Relaxed structures: Fm-3m KCl(100) on P212121 Ag2SiO3(001)

5 cells of KCl(100) on 3 of Ag2SiO3(001), with [011] along [100]; the film is strained by +3.1% and −4.9% in the plane and +0.4% along its normal. The learned potential PET-MAD placed the film on the substrate, for up to three pairs of terminations. DFT then relaxed up to 6 Å on each side of the interface, with the rest of the substrate held and the rest of the film rigid, and the same atoms of each slab alone.

The interface (60 Ag, 30 Cl, 30 K, 90 O and 30 Si atoms), relaxed in r2SCAN+rVV10:
240
Lattice="4.551 0 0 0 20.9926 0 0 0 56" pbc="T T F"
Ag 2.228 3.841 6.744
O 0.857 5.483 6.729
Ag 2.228 10.839 6.744
O 0.857 12.48 6.729
Ag 2.228 17.836 6.744
O 0.857 19.478 6.729
Si 0.276 5.887 8.14
Si 0.276 12.885 8.14
Si 0.276 19.883 8.14
Ag 0.026 2.423 8.201
Ag 0.026 9.421 8.201
Ag 0.026 16.419 8.201
O 4.107 0.311 8.353
O 4.107 7.309 8.353
O 4.107 14.306 8.353
O 3.71 4.683 8.534
O 3.71 11.68 8.534
O 3.71 18.678 8.534
O 1.866 3.052 9.408
O 1.408 5.716 9.388
O 1.866 10.05 9.408
O 1.408 12.713 9.388
O 1.866 17.047 9.408
O 1.408 19.711 9.388
Si 2.497 4.51 9.645
Si 2.497 11.508 9.645
Si 2.497 18.505 9.645
Ag 2.741 0.867 10.024
Ag 2.741 7.864 10.024
Ag 2.741 14.862 10.024
O 3.188 4.656 11.112
O 3.188 11.653 11.112
O 3.188 18.651 11.112
Ag 0.061 2.832 11.207
Ag 0.061 9.829 11.207
Ag 0.061 16.827 11.207
Ag 4.511 6.362 11.674
Ag 4.511 13.36 11.674
Ag 4.511 20.357 11.674
O 1.38 1.079 11.842
O 1.38 8.077 11.842
O 1.38 15.074 11.842
Ag 1.829 4.428 12.784
Ag 1.829 11.425 12.784
Ag 1.829 18.423 12.784
Si 2.044 0.983 13.323
Si 2.044 7.981 13.323
Si 2.044 14.979 13.323
O 3.176 2.179 13.441
O 3.176 9.176 13.441
O 3.176 16.174 13.441
O 2.69 6.538 13.591
O 2.69 13.536 13.591
O 2.69 20.533 13.591
O 0.414 3.958 14.314
O 0.414 10.956 14.314
O 0.414 17.953 14.314
O 0.9 1.32 14.465
O 0.9 8.318 14.465
O 0.9 15.315 14.465
Si 4.32 2.515 14.583
Si 4.32 9.513 14.583
Si 4.32 16.51 14.583
Ag 4.105 6.069 15.122
Ag 4.105 13.066 15.122
Ag 4.105 20.064 15.122
O 3.623 2.427 16.052
O 3.623 9.425 16.052
O 3.623 16.422 16.052
Ag 2.177 4.162 16.155
Ag 2.177 11.16 16.155
Ag 2.177 18.157 16.155
Ag 2.374 0.663 16.727
Ag 2.374 7.661 16.727
Ag 2.374 14.658 16.727
O 0.928 5.926 16.83
O 0.928 12.924 16.83
O 0.928 19.921 16.83
Ag 0.446 2.57 17.76
Ag 0.446 9.567 17.76
Ag 0.446 16.565 17.76
Si 0.231 6.014 18.299
Si 0.231 13.012 18.299
Si 0.231 20.009 18.299
O 3.651 4.819 18.418
O 3.651 11.816 18.418
O 3.651 18.814 18.418
O 4.137 0.459 18.568
O 4.137 7.457 18.568
O 4.137 14.454 18.568
O 1.861 3.039 19.291
O 1.861 10.037 19.291
O 1.861 17.035 19.291
O 1.375 5.678 19.441
O 1.375 12.675 19.441
O 1.375 19.673 19.441
Si 2.507 4.482 19.559
Si 2.507 11.48 19.559
Si 2.507 18.477 19.559
Ag 2.722 0.929 20.099
Ag 2.722 7.926 20.099
Ag 2.722 14.924 20.099
O 3.203 4.57 21.028
O 3.203 11.568 21.028
O 3.203 18.565 21.028
Ag 0.098 2.836 21.131
Ag 0.098 9.833 21.131
Ag 0.098 16.831 21.131
Ag 4.453 6.334 21.704
Ag 4.453 13.332 21.704
Ag 4.453 20.329 21.704
O 1.348 1.071 21.807
O 1.348 8.069 21.807
O 1.348 15.066 21.807
Ag 1.829 4.428 22.736
Ag 1.829 11.425 22.736
Ag 1.829 18.423 22.736
Si 2.044 0.983 23.276
Si 2.044 7.981 23.276
Si 2.044 14.979 23.276
O 3.176 2.179 23.394
O 3.176 9.176 23.394
O 3.176 16.174 23.394
O 2.69 6.538 23.544
O 2.69 13.536 23.544
O 2.69 20.533 23.544
O 0.414 3.958 24.267
O 0.414 10.956 24.267
O 0.414 17.953 24.267
O 0.9 1.32 24.417
O 0.9 8.318 24.417
O 0.9 15.315 24.417
Si 4.32 2.515 24.536
Si 4.32 9.513 24.536
Si 4.32 16.51 24.536
Ag 4.105 6.069 25.075
Ag 4.105 13.066 25.075
Ag 4.105 20.064 25.075
O 3.627 2.425 25.997
O 3.647 9.439 26.021
O 3.65 16.437 26.019
Ag 2.2 11.203 26.15
Ag 2.2 4.126 26.166
Ag 2.25 18.073 26.261
Ag 2.337 7.678 26.594
Ag 2.29 14.697 26.604
Ag 2.292 0.58 26.658
O 0.96 5.917 26.766
O 0.851 12.932 26.797
O 0.823 19.571 26.791
Ag 0.479 2.47 27.753
Ag 0.464 9.685 27.775
Ag 0.546 16.631 27.925
O 4.007 0.368 28.233
Si 0.119 13.106 28.241
Si 0.159 19.931 28.233
Si 0.34 5.919 28.279
O 3.804 4.694 28.401
O 3.528 11.944 28.443
O 4.019 14.57 28.395
O 4.321 7.344 28.696
O 3.649 18.747 28.716
O 2.053 2.877 29.192
Ag 2.834 8.634 29.242
O 1.543 5.533 29.327
O 1.274 12.939 29.387
O 1.337 19.849 29.359
O 1.682 10.333 29.491
Ag 2.816 15.854 29.495
Si 2.666 4.323 29.554
Si 2.421 11.763 29.693
Si 2.577 18.958 29.984
Ag 2.794 1.081 30.172
O 2.088 17.501 30.469
O 3.165 4.457 31.059
O 3.051 12.079 31.104
O 3.112 19.954 31.143
Ag 0.174 13.466 31.433
Ag 0.622 5.354 31.475
Ag 0.62 20.901 31.523
K 2.927 16.83 33.021
Cl 0.69 1.723 33.352
K 2.963 3.871 33.536
K 2.912 8.245 33.52
Cl 0.707 14.656 33.475
K 2.817 12.248 33.671
Cl 0.674 18.769 33.689
Cl 0.706 6.099 33.816
Cl 0.598 10.229 33.76
K 2.947 20.669 33.804
Cl 2.931 3.925 36.702
Cl 2.921 8.142 36.742
K 0.642 14.503 36.696
Cl 2.924 16.569 36.672
K 0.657 1.853 36.751
K 0.65 6.071 36.829
K 0.639 10.261 36.788
Cl 2.915 12.394 36.777
K 0.652 18.613 36.763
Cl 2.931 20.78 36.819
Cl 0.649 1.866 39.877
K 2.924 3.965 39.877
Cl 0.649 6.064 39.877
K 2.924 8.164 39.877
Cl 0.649 10.263 39.877
K 2.924 12.362 39.877
Cl 0.649 14.461 39.877
K 2.924 16.561 39.877
Cl 0.649 18.66 39.877
K 2.924 20.759 39.877
K 0.649 1.866 43.009
Cl 2.924 3.965 43.009
K 0.649 6.064 43.009
Cl 2.924 8.164 43.009
K 0.649 10.263 43.009
Cl 2.924 12.362 43.009
K 0.649 14.461 43.009
Cl 2.924 16.561 43.009
K 0.649 18.66 43.009
Cl 2.924 20.759 43.009
Cl 0.652 1.87 46.135
K 2.931 3.97 46.137
Cl 0.652 6.068 46.135
K 2.931 8.168 46.137
Cl 0.652 10.267 46.135
K 2.931 12.367 46.137
Cl 0.652 14.465 46.135
K 2.931 16.565 46.137
Cl 0.652 18.664 46.135
K 2.931 20.764 46.137
K 0.646 1.867 49.236
K 0.646 6.066 49.236
K 0.646 10.264 49.236
K 0.646 14.463 49.236
K 0.646 18.661 49.236
Cl 2.921 3.967 49.26
Cl 2.921 8.165 49.26
Cl 2.921 12.364 49.26
Cl 2.921 16.562 49.26
Cl 2.921 20.761 49.26

The strained slab of Fm-3m KCl(100) alone (30 Cl and 30 K atoms), relaxed in r2SCAN+rVV10:
60
Lattice="4.551 0 0 0 20.9926 0 0 0 28.8" pbc="T T F"
Cl 0.651 1.876 6.598
K 2.928 3.973 6.607
Cl 0.647 6.075 6.586
K 2.923 8.171 6.611
Cl 0.646 10.274 6.585
K 2.921 12.369 6.613
Cl 0.642 14.467 6.584
K 2.919 16.567 6.605
Cl 0.647 18.664 6.584
K 2.928 20.769 6.608
K 0.642 1.869 9.712
Cl 2.917 3.964 9.713
K 0.64 6.065 9.708
Cl 2.914 8.169 9.711
K 0.638 10.267 9.703
Cl 2.919 12.369 9.71
K 0.65 14.469 9.706
Cl 2.918 16.566 9.709
K 0.639 18.666 9.703
Cl 2.916 20.764 9.713
Cl 0.649 1.869 12.833
K 2.924 3.968 12.833
Cl 0.649 6.068 12.833
K 2.924 8.167 12.833
Cl 0.649 10.266 12.833
K 2.924 12.365 12.833
Cl 0.649 14.465 12.833
K 2.924 16.564 12.833
Cl 0.649 18.663 12.833
K 2.924 20.762 12.833
K 0.649 1.869 15.965
Cl 2.924 3.968 15.965
K 0.649 6.068 15.965
Cl 2.924 8.167 15.965
K 0.649 10.266 15.965
Cl 2.924 12.365 15.965
K 0.649 14.465 15.965
Cl 2.924 16.564 15.965
K 0.649 18.663 15.965
Cl 2.924 20.762 15.965
Cl 0.653 1.873 19.091
K 2.931 3.973 19.093
Cl 0.653 6.072 19.091
K 2.931 8.171 19.093
Cl 0.653 10.27 19.091
K 2.931 12.37 19.093
Cl 0.653 14.469 19.091
K 2.931 16.569 19.093
Cl 0.653 18.667 19.091
K 2.931 20.767 19.093
K 0.647 1.871 22.192
Cl 2.921 3.97 22.216
K 0.647 6.069 22.192
Cl 2.921 8.169 22.216
K 0.647 10.268 22.192
Cl 2.921 12.367 22.216
K 0.647 14.466 22.192
Cl 2.921 16.566 22.216
K 0.647 18.665 22.192
Cl 2.921 20.764 22.216
